Relaxed structures from a DFT study of H on N's site at the threading mixed (a+c) dislocation in GaN (P63mc)

They can include metastable forms and reference structures, such as a clean host or a free molecule. Learned potentials proposed many of the starting structures, and made any amorphous part.

The defect in the dipole's cell (Ga336HN335), relaxed in r2SCAN:
672
Lattice="19.2073 -19.3712 2.4399 18.9034 19.3712 -3.2153 0 0 10.3674" pbc="T T T"
N 16.952 11.998 -1.864
N 21.705 9.215 -1.766
N 20.169 11.985 -1.754
N 23.336 11.994 -1.788
N 15.479 14.85 -1.81
N 18.731 14.768 -1.659
N 21.924 14.761 -1.636
Ga 28.056 7.415 -1.507
Ga 13.675 10.173 -1.55
Ga 15.291 7.294 -1.377
Ga 26.451 10.151 -1.365
N 20.636 17.533 -1.436
N 17.458 17.57 -1.448
Ga 16.889 10.123 -1.272
Ga 15.337 12.955 -1.316
Ga 24.902 7.431 -1.18
Ga 23.293 10.161 -1.171
Ga 24.94 12.91 -1.182
Ga 26.614 4.73 -1.098
Ga 18.539 7.352 -1.132
Ga 21.747 7.39 -1.072
Ga 20.109 10.135 -1.142
Ga 18.572 12.901 -1.127
Ga 21.773 12.908 -1.087
Ga 17.157 15.7 -1.002
Ga 20.327 4.612 -0.9
Ga 23.503 4.648 -0.92
Ga 20.362 15.672 -0.94
Ga 28.619 2.125 -0.759
Ga 25.467 1.918 -0.665
Ga 19.089 18.451 -0.72
Ga 35.356 0.973 -0.648
Ga 32.23 1.267 -0.61
Ga 19.141 1.818 -0.613
Ga 22.303 1.864 -0.614
Ga 30.317 -0.483 -0.461
N 32.659 4.803 -0.459
Ga 21.061 -0.93 -0.285
Ga 24.225 -0.886 -0.307
Ga 27.371 -0.792 -0.322
N 7.088 4.643 -0.284
Ga 34.197 3.781 -0.152
Ga 12.854 0.532 -0.124
N 10.358 4.577 -0.112
N 8.865 7.402 -0.064
Ga 26.22 -3.621 0.031
Ga 9.887 0.837 0.03
Ga 3.578 0.917 0.044
Ga 6.739 0.909 0.036
N 31.307 -4.381 0.124
N 10.524 10.217 0.1
N 12.119 7.329 0.222
Ga 16.791 -3.812 0.318
Ga 29.493 -3.53 0.251
Ga 5.453 3.696 0.257
Ga 8.66 3.664 0.329
Ga 31.005 4.118 0.312
Ga 28.027 -6.364 0.362
N 13.718 4.409 0.408
N 27.94 7.466 0.439
N 13.72 10.187 0.423
Ga 7.215 6.472 0.45
Ga 11.929 3.574 0.559
Ga 10.429 6.416 0.64
N 15.324 7.287 0.596
N 26.394 10.181 0.58
Ga 31.274 -6.277 0.727
N 12.202 -4.788 0.724
N 16.912 10.126 0.694
N 15.374 12.973 0.651
Ga 15.395 -6.606 0.828
N 26.49 4.702 0.843
N 18.555 7.333 0.831
N 24.863 7.427 0.766
N 20.107 10.137 0.815
N 23.267 10.171 0.779
N 18.571 12.918 0.833
N 24.893 12.944 0.767
N 10.642 -7.457 0.885
N 17.119 4.504 0.935
H 28.99 5.026 0.863
N 21.741 7.379 0.882
Ga 12.08 9.212 0.868
N 21.747 12.929 0.867
N 33.475 -1.641 1.007
N 23.478 4.628 1.032
Ga 13.67 6.291 1.021
Ga 29.533 6.621 0.956
N 17.136 15.726 0.958
N 20.327 15.703 1.016
N 20.342 4.581 1.06
Ga 28.002 9.276 1.068
Ga 13.692 12.064 1.074
N 7.552 -7.399 1.24
Ga 13.845 -4.08 1.184
Ga 33.13 -3.52 1.249
N 28.65 2.085 1.181
Ga 15.271 9.179 1.192
N 19.048 18.492 1.233
Ga 12.275 -6.601 1.332
N 9.227 -4.677 1.267
N 35.384 1.023 1.311
N 32.271 1.347 1.328
N 19.168 1.776 1.347
N 22.333 1.833 1.344
N 25.496 1.886 1.298
Ga 26.46 6.542 1.346
N 16.012 1.632 1.358
Ga 16.943 6.4 1.411
Ga 18.502 9.202 1.41
Ga 24.864 9.257 1.355
Ga 16.93 11.985 1.352
Ga 23.335 11.996 1.445
Ga 15.451 14.803 1.401
Ga 10.693 -9.259 1.502
N 6.162 -4.614 1.496
N 30.279 -0.461 1.457
Ga 23.345 6.485 1.538
Ga 21.705 9.229 1.464
Ga 20.153 11.979 1.472
N 11.205 -1.995 1.563
N 24.247 -0.923 1.648
N 27.378 -0.834 1.627
Ga 15.598 3.505 1.591
Ga 27.982 3.8 1.556
Ga 20.173 6.451 1.56
Ga 18.704 14.746 1.562
Ga 21.903 14.747 1.593
N 8.062 -1.857 1.682
N 14.766 -1.373 1.708
N 17.905 -1.067 1.729
N 21.085 -0.97 1.673
Ga 35.144 -0.855 1.735
Ga 25.059 3.731 1.72
Ga 9.166 -6.516 1.781
Ga 10.833 -3.833 1.848
N 4.901 -1.836 1.756
N 12.836 0.562 1.806
Ga 18.795 3.648 1.755
Ga 21.965 3.695 1.787
N 34.146 3.861 1.78
Ga 17.433 17.534 1.776
Ga 20.606 17.512 1.791
Ga 32.094 -0.545 1.888
N 19.875 -3.756 2.024
N 23.037 -3.711 1.952
N 26.248 -3.66 1.994
N 3.605 0.94 1.999
N 6.765 0.935 1.99
N 9.902 0.876 1.982
Ga 27.17 1.037 2.014
Ga 30.431 1.68 2.043
N 23.083 -14.722 2.115
Ga 7.769 -3.715 2.133
Ga 17.67 0.821 2.111
Ga 20.806 0.904 2.091
Ga 23.971 0.946 2.067
Ga 33.886 2.009 2.103
N 19.92 -14.72 2.174
N 24.835 -11.963 2.247
N 21.626 -6.488 2.189
N 24.822 -6.451 2.174
N 29.518 -3.531 2.2
N 5.478 3.719 2.215
N 30.93 3.868 2.21
N 16.815 -14.661 2.346
N 21.637 -11.978 2.26
N 23.274 -9.22 2.257
N 26.492 -9.187 2.32
N 28.063 -6.382 2.328
N 16.769 -3.896 2.256
Ga 4.633 -3.695 2.252
Ga 14.657 0.569 2.253
N 8.691 3.697 2.292
N 18.479 -11.969 2.412
N 20.096 -9.248 2.351
N 18.473 -6.545 2.369
Ga 19.558 -1.89 2.446
Ga 22.721 -1.841 2.395
Ga 25.891 -1.78 2.393
Ga 29.07 -1.626 2.367
Ga 12.881 -1.408 2.406
Ga 9.71 -1.009 2.384
Ga 6.525 -0.934 2.448
N 7.238 6.49 2.41
Ga 19.622 -18.454 2.513
Ga 16.392 -2.048 2.536
Ga 3.352 -0.925 2.483
N 11.962 3.594 2.517
N 16.935 -9.262 2.606
N 10.466 6.432 2.607
Ga 21.49 -15.684 2.713
N 15.33 -11.931 2.715
N 31.341 -6.281 2.706
Ga 21.496 -4.624 2.693
Ga 24.677 -4.576 2.672
Ga 11.567 1.696 2.715
Ga 2.057 1.847 2.723
Ga 5.221 1.85 2.706
Ga 8.391 1.815 2.723
Ga 32.596 4.655 2.693
Ga 18.357 -15.677 2.815
Ga 23.23 -12.905 2.844
Ga 23.243 -7.367 2.843
N 15.332 -6.581 2.768
Ga 27.939 -4.475 2.802
N 12.116 9.203 2.841
Ga 20.068 -12.919 2.925
Ga 21.702 -10.152 2.93
Ga 24.88 -10.12 2.908
Ga 20.091 -7.413 2.946
Ga 26.45 -7.315 2.902
Ga 18.39 -4.691 2.858
Ga 7.106 4.615 2.937
N 29.541 6.581 2.866
Ga 28.087 -10.106 3.036
N 13.767 -9.274 3.005
N 13.727 -3.796 3.002
N 13.732 6.299 2.999
N 27.96 9.245 3.009
N 13.716 12.073 3.048
Ga 16.936 -12.89 3.14
Ga 18.554 -10.167 3.104
Ga 29.68 -7.261 3.141
Ga 10.362 4.533 3.1
N 12.144 -11.974 3.201
Ga 16.969 -7.449 3.228
N 33.118 -3.525 3.203
Ga 8.853 7.385 3.152
N 15.303 9.175 3.165
N 12.21 -6.544 3.271
Ga 15.316 -4.74 3.327
N 26.437 6.494 3.29
N 24.843 9.236 3.301
Ga 10.49 10.204 3.312
N 16.954 11.995 3.319
Ga 15.414 -10.154 3.432
N 10.629 -9.228 3.444
Ga 31.36 -4.412 3.359
N 28.046 3.745 3.438
N 16.972 6.378 3.377
Ga 12.079 7.304 3.431
N 18.519 9.195 3.372
N 21.704 9.216 3.418
N 20.169 11.984 3.43
N 23.335 11.996 3.396
N 15.484 14.841 3.372
N 15.535 3.516 3.529
Ga 29.66 4.76 3.454
N 20.17 6.426 3.518
N 23.325 6.45 3.489
N 18.732 14.767 3.524
N 21.925 14.761 3.548
Ga 13.838 -12.827 3.551
Ga 13.755 4.419 3.644
Ga 13.675 10.172 3.634
Ga 13.831 -7.472 3.664
N 9.106 -6.475 3.725
N 35.11 -0.816 3.688
N 18.759 3.617 3.713
N 21.933 3.653 3.741
N 25.05 3.689 3.667
Ga 28.026 7.464 3.711
N 20.637 17.533 3.748
N 17.461 17.567 3.735
N 10.738 -3.75 3.784
N 32.078 -0.553 3.825
Ga 15.29 7.294 3.807
Ga 26.444 10.166 3.823
Ga 12.249 -10.152 3.863
Ga 16.889 10.121 3.913
Ga 15.339 12.95 3.868
Ga 12.35 -4.743 3.969
N 20.755 0.857 4.044
N 23.913 0.899 4.022
N 27.104 0.988 3.974
N 30.343 1.475 3.992
N 33.871 2.085 4.049
Ga 24.896 7.432 4.003
Ga 20.108 10.135 4.042
Ga 23.291 10.162 4.014
Ga 24.937 12.915 4.003
Ga 10.708 -7.433 4.129
N 7.704 -3.667 4.08
N 17.623 0.782 4.061
Ga 17.075 4.554 4.148
Ga 26.581 4.736 4.129
Ga 18.538 7.352 4.052
Ga 21.744 7.391 4.113
Ga 18.572 12.9 4.057
Ga 21.772 12.908 4.097
N 4.582 -3.655 4.204
Ga 33.46 -1.722 4.216
N 14.62 0.541 4.186
Ga 17.158 15.698 4.181
Ga 20.362 15.671 4.244
N 22.672 -1.89 4.349
N 25.842 -1.836 4.348
N 28.989 -1.715 4.32
N 12.828 -1.335 4.342
N 9.652 -0.958 4.344
Ga 20.321 4.613 4.286
Ga 23.486 4.652 4.274
N 19.509 -1.943 4.401
N 3.303 -0.884 4.438
N 6.469 -0.888 4.404
N 19.647 -18.423 4.469
Ga 7.573 -7.387 4.48
Ga 9.257 -4.7 4.51
N 16.392 -2.122 4.486
Ga 35.363 0.972 4.542
Ga 25.464 1.915 4.517
Ga 28.599 2.103 4.456
Ga 19.09 18.45 4.463
N 21.448 -4.663 4.645
N 24.65 -4.611 4.633
Ga 32.258 1.249 4.589
Ga 15.988 1.706 4.58
Ga 19.141 1.818 4.571
Ga 22.302 1.863 4.57
N 21.504 -15.66 4.666
Ga 6.153 -4.625 4.731
Ga 30.322 -0.458 4.709
N 11.506 1.779 4.673
N 2.011 1.888 4.676
N 5.178 1.89 4.66
N 8.353 1.864 4.679
N 32.546 4.755 4.655
N 18.35 -15.642 4.766
N 23.24 -12.889 4.799
N 23.225 -7.382 4.798
N 18.317 -4.746 4.803
N 27.93 -4.526 4.773
Ga 11.153 -2.081 4.796
N 20.062 -12.901 4.875
N 21.689 -10.149 4.881
N 24.887 -10.117 4.866
N 20.049 -7.431 4.894
N 26.454 -7.331 4.866
Ga 8.03 -1.889 4.908
Ga 14.738 -1.292 4.945
Ga 21.061 -0.931 4.9
Ga 24.224 -0.888 4.879
Ga 27.369 -0.798 4.87
N 7.087 4.643 4.899
N 18.521 -10.163 5.049
N 28.112 -10.107 5.002
Ga 4.871 -1.856 4.984
Ga 17.886 -1.004 4.95
Ga 34.165 3.793 4.986
N 16.912 -12.861 5.084
N 29.716 -7.28 5.115
Ga 12.853 0.532 5.059
N 10.358 4.577 5.071
N 8.865 7.402 5.12
Ga 18.112 -17.505 5.225
N 16.903 -7.478 5.171
Ga 23.015 -3.677 5.179
Ga 26.22 -3.622 5.216
Ga 9.887 0.836 5.214
Ga 3.578 0.918 5.228
Ga 6.739 0.909 5.22
Ga 23.114 -14.75 5.344
N 15.204 -4.823 5.264
N 31.311 -4.383 5.306
Ga 19.864 -3.716 5.257
N 10.524 10.216 5.284
Ga 19.959 -14.756 5.409
N 15.359 -10.169 5.373
Ga 21.627 -6.463 5.421
Ga 24.806 -6.425 5.4
Ga 29.5 -3.53 5.437
Ga 5.452 3.696 5.44
N 29.549 4.805 5.411
N 12.119 7.329 5.405
N 13.758 -12.841 5.487
Ga 21.666 -11.99 5.492
Ga 24.844 -11.973 5.473
Ga 23.28 -9.212 5.487
Ga 26.479 -9.183 5.541
Ga 28.028 -6.362 5.545
Ga 16.794 -3.808 5.5
Ga 8.659 3.663 5.513
Ga 16.857 -14.706 5.595
Ga 18.528 -11.991 5.649
Ga 20.123 -9.241 5.587
N 13.766 -7.49 5.604
Ga 18.497 -6.517 5.61
N 13.717 4.41 5.591
Ga 7.215 6.472 5.634
N 27.98 7.467 5.645
N 13.72 10.186 5.607
Ga 11.929 3.575 5.743
Ga 31.192 4.04 5.745
N 12.202 -10.143 5.8
Ga 16.985 -9.277 5.848
Ga 10.43 6.416 5.823
N 15.325 7.287 5.78
N 26.406 10.178 5.767
N 15.375 12.971 5.836
Ga 31.274 -6.279 5.912
N 12.204 -4.783 5.908
N 24.883 7.42 5.947
N 16.914 10.125 5.878
Ga 15.398 -11.991 5.962
Ga 15.399 -6.599 6.01
N 18.559 7.331 6.015
N 20.11 10.135 5.999
N 23.273 10.167 5.963
N 18.572 12.917 6.017
N 24.896 12.942 5.951
N 10.642 -7.448 6.069
N 17.124 4.504 6.119
N 26.595 4.699 6.061
Ga 29.615 6.587 6.059
N 21.752 7.375 6.067
Ga 12.08 9.212 6.052
N 21.749 12.927 6.051
N 17.137 15.725 6.142
Ga 13.846 -9.28 6.242
N 33.487 -1.662 6.178
N 20.356 4.581 6.245
N 23.517 4.625 6.222
Ga 13.67 6.291 6.205
N 20.328 15.702 6.2
Ga 28.02 9.272 6.257
Ga 13.693 12.064 6.258
Ga 12.293 -11.932 6.439
N 7.548 -7.388 6.423
Ga 13.847 -4.075 6.367
Ga 33.135 -3.534 6.43
N 28.654 2.044 6.399
Ga 15.272 9.179 6.376
N 19.05 18.491 6.417
Ga 12.277 -6.596 6.516
N 9.227 -4.673 6.451
N 35.39 1.019 6.497
N 32.296 1.291 6.513
N 16.014 1.631 6.542
N 19.17 1.776 6.53
N 22.336 1.833 6.527
N 25.502 1.879 6.474
Ga 26.492 6.546 6.53
Ga 24.872 9.253 6.537
Ga 16.931 11.984 6.536
N 30.299 -0.495 6.63
Ga 28.219 3.875 6.645
Ga 16.945 6.4 6.595
Ga 18.504 9.201 6.594
Ga 21.71 9.227 6.648
Ga 23.337 11.993 6.629
Ga 15.451 14.803 6.585
Ga 10.693 -9.25 6.685
N 6.161 -4.61 6.679
N 11.205 -1.993 6.747
Ga 20.181 6.451 6.744
Ga 23.361 6.483 6.723
Ga 20.155 11.978 6.656
Ga 18.705 14.745 6.746
N 24.249 -0.921 6.833
N 27.381 -0.836 6.819
Ga 15.605 3.504 6.778
Ga 21.904 14.746 6.777
N 8.062 -1.855 6.866
N 4.901 -1.835 6.94
N 14.767 -1.372 6.891
N 17.906 -1.065 6.913
N 21.085 -0.969 6.857
Ga 35.147 -0.859 6.917
Ga 18.805 3.648 6.939
Ga 25.13 3.733 6.895
N 34.163 3.863 6.922
Ga 9.165 -6.511 6.965
Ga 10.833 -3.831 7.032
N 12.836 0.563 6.989
Ga 21.99 3.696 6.97
Ga 17.435 17.533 6.96
Ga 20.607 17.511 6.975
N 23.037 -3.711 7.135
Ga 32.117 -0.589 7.078
N 18.065 -17.457 7.178
N 19.876 -3.756 7.208
N 26.248 -3.663 7.178
N 3.607 0.94 7.183
N 6.765 0.936 7.174
N 9.902 0.877 7.166
Ga 23.977 0.952 7.249
Ga 27.173 1.048 7.205
Ga 30.425 1.55 7.232
N 23.08 -14.723 7.298
Ga 7.769 -3.713 7.317
Ga 17.672 0.822 7.295
Ga 20.809 0.906 7.274
Ga 33.886 2.011 7.283
N 19.912 -14.72 7.358
N 21.637 -11.978 7.443
N 24.835 -11.964 7.431
N 23.274 -9.221 7.441
N 21.626 -6.488 7.372
N 24.822 -6.452 7.358
N 16.772 -3.892 7.438
Ga 4.632 -3.693 7.436
N 29.52 -3.538 7.383
Ga 14.657 0.569 7.437
N 5.479 3.719 7.398
N 16.799 -14.654 7.533
N 20.096 -9.248 7.535
N 26.492 -9.188 7.503
N 28.063 -6.384 7.511
N 8.691 3.697 7.475
N 31.122 3.669 7.54
N 18.48 -11.97 7.594
N 18.474 -6.546 7.553
Ga 19.559 -1.89 7.629
Ga 22.722 -1.84 7.578
Ga 25.891 -1.781 7.577
Ga 29.067 -1.637 7.554
Ga 12.882 -1.407 7.59
Ga 9.71 -1.008 7.568
Ga 6.525 -0.934 7.632
N 7.238 6.49 7.594
Ga 19.622 -18.452 7.697
Ga 16.394 -2.045 7.719
Ga 3.352 -0.925 7.667
N 11.962 3.594 7.701
N 16.935 -9.267 7.791
N 10.466 6.432 7.79
Ga 21.486 -15.683 7.896
N 15.331 -11.952 7.905
N 15.338 -6.572 7.95
N 31.342 -6.283 7.89
Ga 21.497 -4.624 7.876
Ga 24.677 -4.577 7.856
Ga 11.568 1.696 7.899
Ga 2.059 1.847 7.906
Ga 5.222 1.85 7.889
Ga 8.391 1.816 7.906
Ga 18.347 -15.676 7.999
Ga 23.23 -12.905 8.028
Ga 23.243 -7.367 8.027
Ga 18.39 -4.691 8.042
Ga 27.938 -4.478 7.986
Ga 32.701 4.647 7.982
N 29.549 6.463 8.009
N 12.116 9.203 8.024
Ga 20.068 -12.919 8.108
Ga 21.702 -10.153 8.114
Ga 24.88 -10.12 8.092
Ga 20.092 -7.413 8.13
Ga 26.449 -7.316 8.085
Ga 7.106 4.616 8.121
Ga 28.087 -10.106 8.219
N 13.783 -9.252 8.184
N 13.729 -3.792 8.185
N 13.733 6.299 8.183
N 27.972 9.218 8.198
N 13.715 12.074 8.232
Ga 16.944 -12.89 8.333
Ga 18.555 -10.168 8.288
Ga 29.681 -7.262 8.325
Ga 10.363 4.533 8.284
Ga 8.854 7.385 8.336
N 15.303 9.175 8.348
N 12.206 -11.902 8.375
Ga 16.968 -7.452 8.411
N 33.12 -3.529 8.385
N 12.215 -6.539 8.456
Ga 15.319 -4.734 8.51
Ga 31.362 -4.412 8.544
N 26.434 6.494 8.47
N 24.845 9.233 8.483
Ga 10.49 10.204 8.495
Ga 15.41 -10.161 8.612
N 10.639 -9.219 8.628
N 28.152 3.808 8.628
N 16.972 6.379 8.561
Ga 12.079 7.304 8.615
N 18.519 9.196 8.555
Ga 13.826 -12.84 8.719
N 15.537 3.516 8.714
Ga 29.862 4.642 8.681
N 20.172 6.426 8.701
N 23.33 6.449 8.673
Ga 13.84 -7.46 8.849
N 25.072 3.683 8.837
Ga 13.757 4.419 8.828
N 9.107 -6.472 8.909
N 35.114 -0.818 8.87
N 18.762 3.617 8.896
N 21.942 3.654 8.923
N 10.738 -3.748 8.968
N 32.083 -0.565 9.015
Ga 12.27 -10.124 9.053
Ga 12.352 -4.739 9.153
N 17.624 0.781 9.245
N 20.756 0.858 9.228
N 23.915 0.902 9.207
N 27.107 1.004 9.164
N 30.308 1.37 9.165
N 33.866 2.091 9.232
Ga 10.71 -7.427 9.311
N 7.704 -3.666 9.264
Ga 17.078 4.554 9.332
N 4.582 -3.656 9.388
Ga 33.468 -1.72 9.41
N 14.621 0.541 9.37
N 22.672 -1.889 9.532
N 25.842 -1.833 9.531
N 28.983 -1.739 9.51
N 12.828 -1.334 9.526
N 9.652 -0.957 9.528
N 19.508 -1.943 9.584
N 3.304 -0.885 9.621
N 6.469 -0.888 9.588
N 19.651 -18.425 9.652
Ga 7.576 -7.389 9.665
Ga 9.257 -4.698 9.694
N 16.391 -2.124 9.671
N 21.508 -15.661 9.849
N 21.448 -4.663 9.829
N 24.649 -4.61 9.817
Ga 15.989 1.705 9.765
N 5.179 1.89 9.844
N 18.361 -15.645 9.947
Ga 6.154 -4.626 9.915
N 11.506 1.779 9.857
N 2.011 1.888 9.86
N 8.352 1.864 9.863
N 23.24 -12.889 9.983
N 24.887 -10.117 10.05
N 23.225 -7.382 9.982
N 26.453 -7.333 10.049
N 18.315 -4.747 9.987
N 27.926 -4.532 9.957
Ga 11.153 -2.079 9.98
N 20.063 -12.901 10.058
N 21.689 -10.149 10.065
N 20.049 -7.431 10.078
Ga 8.03 -1.888 10.092
Ga 14.737 -1.292 10.129
Ga 17.885 -1.005 10.134
N 18.521 -10.164 10.233
N 28.112 -10.107 10.185
Ga 4.872 -1.857 10.168
N 16.915 -12.863 10.274
N 29.716 -7.28 10.299
Ga 18.116 -17.508 10.41
N 16.901 -7.481 10.354
N 15.201 -4.828 10.449
Ga 19.863 -3.716 10.44
Ga 23.014 -3.677 10.362
Ga 23.116 -14.75 10.527
Ga 19.965 -14.756 10.593
N 15.355 -10.174 10.553
Ga 21.626 -6.462 10.604
Ga 24.806 -6.424 10.583
N 13.757 -12.873 10.659
Ga 21.666 -11.99 10.676
Ga 24.844 -11.973 10.656
Ga 23.28 -9.212 10.67
Ga 26.478 -9.183 10.725
Ga 16.869 -14.714 10.77
Ga 18.529 -11.991 10.836
Ga 20.122 -9.241 10.771
N 13.761 -7.502 10.791
Ga 18.495 -6.519 10.793
N 12.198 -10.173 10.998
Ga 16.982 -9.281 11.03
Ga 15.39 -11.994 11.14
Ga 13.84 -9.296 11.43
Ga 12.264 -11.982 11.605
N 18.066 -17.459 12.362
